Relaxed crystal structures

K3TaSe5 (P63/m), relaxed in r2SCAN+rVV10:
{"group": "P6_3/m", "cell": {"a": 9.717, "c": 6.051}, "sites": [["K", "6h", 0.0176, 0.399, 0.25], ["Ta", "2b", 0, 0, 0], ["Se", "4f", "1/3", "2/3", 0.5542], ["Se", "6h", 0.2211, 0.2121, 0.25]]}

K3TaSe5 (P21), no spin, relaxed in r2SCAN+rVV10:
{"group": "P2_1", "cell": {"a": 9.724, "b": 6.071, "c": 9.731, "beta": 120.12}, "sites": [["K", "2a", 0.3991, 0.2514, 0.0172], ["K", "2a", 0.6163, 0.2541, 0.5984], ["K", "2a", 0.9819, 0.25, 0.381], ["Ta", "2a", 0.9804, 0.0029, 0.9804], ["Se", "2a", 0.2132, 0.2435, 0.2217], ["Se", "2a", 0.0079, 0.2561, 0.789], ["Se", "2a", 0.7799, 0.2565, 0.9905], ["Se", "2a", 0.6649, 0.5564, 0.3303], ["Se", "2a", 0.6684, 0.9471, 0.3363]]}

CsTaSe5 (Cmc21), relaxed in r2SCAN+rVV10:
{"group": "Cmc2_1", "cell": {"a": 9.376, "b": 16.791, "c": 6.822}, "sites": [["Cs", "4a", 0, 0.6838, 0.06], ["Ta", "4a", 0, 0.9236, 0.0426], ["Se", "4a", 0, 0.0617, 0.1428], ["Se", "8b", 0.1837, 0.8667, 0.2797], ["Se", "8b", 0.2373, 0.8675, 0.9386]]}

CsTaSe5 (C2221), no spin, relaxed in r2SCAN+rVV10:
{"group": "C222_1", "cell": {"a": 10.964, "b": 17.56, "c": 5.731}, "sites": [["Cs", "4b", 0, 0.6983, 0.25], ["Ta", "4b", 0, 0.0965, 0.25], ["Se", "4a", 0.8934, 0, 0], ["Se", "8c", 0.8502, 0.1255, 0.5737], ["Se", "8c", 0.1734, 0.1926, 0.2892]]}

CsTaSe5 (C2221), no spin, relaxed in r2SCAN+rVV10:
{"group": "C222_1", "cell": {"a": 8.673, "b": 14.594, "c": 6.946}, "sites": [["Cs", "4b", 0, 0.635, 0.25], ["Ta", "4b", 0, 0.0496, 0.25], ["Se", "4a", 0.7846, 0, 0], ["Se", "8c", 0.8283, 0.0767, 0.5564], ["Se", "8c", 0.1042, 0.2097, 0.3578]]}

Cs3TaSe5 (P63/m), relaxed in r2SCAN+rVV10:
{"group": "P6_3/m", "cell": {"a": 10.71, "c": 6.115}, "sites": [["Cs", "6h", 0.0152, 0.3923, 0.25], ["Ta", "2b", 0, 0, 0], ["Se", "4f", "1/3", "2/3", 0.5575], ["Se", "6h", 0.1995, 0.192, 0.25]]}
